Relaxed structures from a DFT study of CH2CHC adsorbed on Si-terminated C49-TiSi2(021) (axes a < c < b)

They can include metastable forms and reference structures, such as a clean host or a free molecule. Learned potentials proposed many of the starting structures, and made any amorphous part.

A slab (C3H3Si60Ti30), relaxed in rev-vdW-DF2 with the first 50 atoms held:
96
Lattice="11.7086 0 0 -1.6479 11.592 0 0 0 25" pbc="T T F"
Si 1.822 2.099 6
Si 10.859 4.418 6
Si 8.188 6.736 6
Si 5.517 9.055 6
Si 2.845 11.373 6
Si 8.806 2.053 6.371
Si 6.135 4.371 6.371
Si 3.464 6.689 6.371
Si 0.793 9.008 6.371
Si 9.83 11.326 6.371
Ti 7.108 0.096 7.026
Ti 4.437 2.414 7.026
Ti 1.766 4.732 7.026
Ti -0.906 7.051 7.026
Ti 8.132 9.369 7.026
Ti 11.299 2.226 7.299
Ti 8.627 4.544 7.299
Ti 5.956 6.863 7.299
Ti 3.285 9.181 7.299
Ti 0.614 11.499 7.299
Si 9.6 0.269 7.954
Si 6.929 2.587 7.954
Si 4.258 4.906 7.954
Si 1.586 7.224 7.954
Si -1.085 9.543 7.954
Si 4.876 0.222 8.325
Si 2.205 2.541 8.325
Si -0.466 4.859 8.325
Si 8.571 7.177 8.325
Si 5.9 9.496 8.325
Si 0.732 0.844 9.162
Si 9.77 3.162 9.162
Si 7.098 5.481 9.162
Si 4.427 7.799 9.162
Si 1.756 10.117 9.162
Si 7.717 0.797 9.533
Si 5.045 3.115 9.533
Si 2.374 5.434 9.533
Si -0.297 7.752 9.533
Si 8.74 10.07 9.533
Ti 3.347 1.158 10.188
Ti 0.676 3.477 10.188
Ti 9.713 5.795 10.188
Ti 7.042 8.114 10.188
Ti 4.371 10.432 10.188
Ti 10.209 0.97 10.46
Ti 7.538 3.289 10.46
Ti 4.866 5.607 10.46
Ti 2.195 7.926 10.46
Ti -0.476 10.244 10.46
Si 5.844 1.339 11.142
Si 3.176 3.651 11.136
Si 0.501 5.977 11.135
Si 9.541 8.293 11.139
Si 6.873 10.61 11.119
Si 1.154 1.327 11.503
Si 10.19 3.65 11.523
Si 7.497 5.944 11.504
Si 4.818 8.233 11.484
Si 2.156 10.596 11.504
Si 8.725 1.982 12.348
Si 6.054 4.218 12.346
Si 3.366 6.551 12.327
Si 0.674 8.895 12.312
Si 9.74 11.227 12.315
Si 3.93 1.816 12.812
Si 1.272 4.152 12.806
Si 10.297 6.471 12.821
Si 4.93 11.061 12.761
Si 7.618 8.807 12.862
Ti 11.297 2.178 13.339
Ti 8.569 4.519 13.339
Ti 5.917 6.784 13.334
Ti 3.191 9.097 13.274
Ti 0.551 11.447 13.323
Ti 7.476 11.378 13.54
Ti 3.811 4.351 13.625
Ti 1.129 6.696 13.612
Ti 10.136 9.02 13.618
Ti 6.515 1.903 13.684
Si 4.723 0.074 14.318
Si 5.672 9.28 14.263
Si 2.132 2.449 14.355
Si -0.506 4.791 14.377
Si 8.491 7.078 14.364
Si 3.567 6.786 14.641
Si 0.861 9.113 14.625
Si 9.876 11.459 14.633
Si 9.041 2.356 14.736
Si 6.254 4.397 14.66
C 7.878 0.941 15.111
C 6.592 11.438 15.874
C 5.839 10.147 15.998
H 4.794 10.311 16.322
H 7.483 11.508 16.516
H 6.328 9.464 16.707

A slab (C3H3Si60Ti30), relaxed in rev-vdW-DF2 with the first 50 atoms held:
96
Lattice="11.7086 0 0 -1.6479 11.592 0 0 0 25" pbc="T T F"
Si 1.822 2.099 6
Si 10.859 4.418 6
Si 8.188 6.736 6
Si 5.517 9.055 6
Si 2.845 11.373 6
Si 8.806 2.053 6.371
Si 6.135 4.371 6.371
Si 3.464 6.689 6.371
Si 0.793 9.008 6.371
Si 9.83 11.326 6.371
Ti 7.108 0.096 7.026
Ti 4.437 2.414 7.026
Ti 1.766 4.732 7.026
Ti -0.906 7.051 7.026
Ti 8.132 9.369 7.026
Ti 11.299 2.226 7.299
Ti 8.627 4.544 7.299
Ti 5.956 6.863 7.299
Ti 3.285 9.181 7.299
Ti 0.614 11.499 7.299
Si 9.6 0.269 7.954
Si 6.929 2.587 7.954
Si 4.258 4.906 7.954
Si 1.586 7.224 7.954
Si -1.085 9.543 7.954
Si 4.876 0.222 8.325
Si 2.205 2.541 8.325
Si -0.466 4.859 8.325
Si 8.571 7.177 8.325
Si 5.9 9.496 8.325
Si 0.732 0.844 9.162
Si 9.77 3.162 9.162
Si 7.098 5.481 9.162
Si 4.427 7.799 9.162
Si 1.756 10.117 9.162
Si 7.717 0.797 9.533
Si 5.045 3.115 9.533
Si 2.374 5.434 9.533
Si -0.297 7.752 9.533
Si 8.74 10.07 9.533
Ti 3.347 1.158 10.188
Ti 0.676 3.477 10.188
Ti 9.713 5.795 10.188
Ti 7.042 8.114 10.188
Ti 4.371 10.432 10.188
Ti 10.209 0.97 10.46
Ti 7.538 3.289 10.46
Ti 4.866 5.607 10.46
Ti 2.195 7.926 10.46
Ti -0.476 10.244 10.46
Si 5.853 1.336 11.123
Si 0.501 5.976 11.142
Si 9.544 8.299 11.146
Si 6.87 10.609 11.14
Si 3.163 3.645 11.155
Si 1.147 1.314 11.509
Si 10.148 3.622 11.473
Si 7.507 5.956 11.511
Si 4.853 8.276 11.514
Si 2.196 10.583 11.496
Si 8.684 1.935 12.304
Si 6.025 4.265 12.323
Si 3.384 6.579 12.322
Si 0.706 8.901 12.307
Si 9.75 11.246 12.378
Si 3.951 1.781 12.775
Si 1.238 4.15 12.817
Si 10.294 6.516 12.836
Si 7.636 8.795 12.828
Si 4.949 11.104 12.812
Ti 11.207 2.184 13.305
Ti 8.576 4.503 13.331
Ti 5.921 6.818 13.348
Ti 3.259 9.125 13.335
Ti 0.623 11.405 13.269
Ti 6.451 2.054 13.602
Ti 3.774 4.358 13.622
Ti 1.134 6.717 13.565
Ti 10.181 9.041 13.626
Ti 7.486 11.335 13.594
Si 2.159 2.384 14.334
Si -0.613 4.703 14.31
Si 4.804 0.11 14.362
Si 8.502 7.093 14.375
Si 5.82 9.425 14.359
Si 8.899 2.16 14.612
Si 6.206 4.471 14.633
Si 3.548 6.776 14.635
Si 0.898 9.116 14.627
Si 9.927 11.491 14.755
C 0.62 1.638 15.165
C -0.236 2.517 15.864
C -0.037 3.989 16.044
H 1.02 4.261 16.193
H 10.67 2.065 16.464
H 11.064 4.401 16.86

A slab (C3H3Si60Ti30), relaxed in rev-vdW-DF2 with the first 50 atoms held:
96
Lattice="11.7086 0 0 -1.6479 11.592 0 0 0 25" pbc="T T F"
Si 1.822 2.099 6
Si 10.859 4.418 6
Si 8.188 6.736 6
Si 5.517 9.055 6
Si 2.845 11.373 6
Si 8.806 2.053 6.371
Si 6.135 4.371 6.371
Si 3.464 6.689 6.371
Si 0.793 9.008 6.371
Si 9.83 11.326 6.371
Ti 7.108 0.096 7.026
Ti 4.437 2.414 7.026
Ti 1.766 4.732 7.026
Ti -0.906 7.051 7.026
Ti 8.132 9.369 7.026
Ti 11.299 2.226 7.299
Ti 8.627 4.544 7.299
Ti 5.956 6.863 7.299
Ti 3.285 9.181 7.299
Ti 0.614 11.499 7.299
Si 9.6 0.269 7.954
Si 6.929 2.587 7.954
Si 4.258 4.906 7.954
Si 1.586 7.224 7.954
Si -1.085 9.543 7.954
Si 4.876 0.222 8.325
Si 2.205 2.541 8.325
Si -0.466 4.859 8.325
Si 8.571 7.177 8.325
Si 5.9 9.496 8.325
Si 0.732 0.844 9.162
Si 9.77 3.162 9.162
Si 7.098 5.481 9.162
Si 4.427 7.799 9.162
Si 1.756 10.117 9.162
Si 7.717 0.797 9.533
Si 5.045 3.115 9.533
Si 2.374 5.434 9.533
Si -0.297 7.752 9.533
Si 8.74 10.07 9.533
Ti 3.347 1.158 10.188
Ti 0.676 3.477 10.188
Ti 9.713 5.795 10.188
Ti 7.042 8.114 10.188
Ti 4.371 10.432 10.188
Ti 10.209 0.97 10.46
Ti 7.538 3.289 10.46
Ti 4.866 5.607 10.46
Ti 2.195 7.926 10.46
Ti -0.476 10.244 10.46
Si 5.847 1.339 11.135
Si 3.172 3.658 11.134
Si 0.496 5.975 11.141
Si 9.548 8.283 11.113
Si 6.865 10.621 11.132
Si 1.149 1.332 11.527
Si 10.17 3.63 11.514
Si 7.491 5.915 11.485
Si 4.821 8.274 11.497
Si 2.181 10.604 11.505
Si 8.726 1.901 12.348
Si 6.036 4.237 12.328
Si 3.342 6.578 12.312
Si 0.721 8.92 12.32
Si 9.748 11.253 12.344
Si 7.612 8.751 12.712
Si 3.942 1.837 12.809
Si 1.253 4.158 12.818
Si 4.958 11.104 12.812
Si 10.275 6.483 12.891
Ti 5.859 6.784 13.269
Ti 3.237 9.132 13.322
Ti 0.602 11.457 13.346
Ti 11.242 2.2 13.351
Ti 8.582 4.477 13.351
Ti 10.168 9.053 13.52
Ti 6.481 2.041 13.623
Ti 3.798 4.378 13.61
Ti 1.091 6.709 13.621
Ti 7.532 11.174 13.674
Si 8.309 7.043 14.287
Si 5.742 9.332 14.277
Si 4.801 0.137 14.36
Si 2.161 2.483 14.374
Si -0.549 4.757 14.375
Si 6.236 4.478 14.643
Si 3.524 6.787 14.625
Si 0.856 9.143 14.642
Si 8.926 2.069 14.664
Si 10.047 11.573 14.755
C 9.075 10.06 15.072
C 8.195 9.44 15.93
C 8.185 7.934 16.022
H 7.312 7.543 16.569
H 9.092 7.638 16.584
H 7.675 9.979 16.735
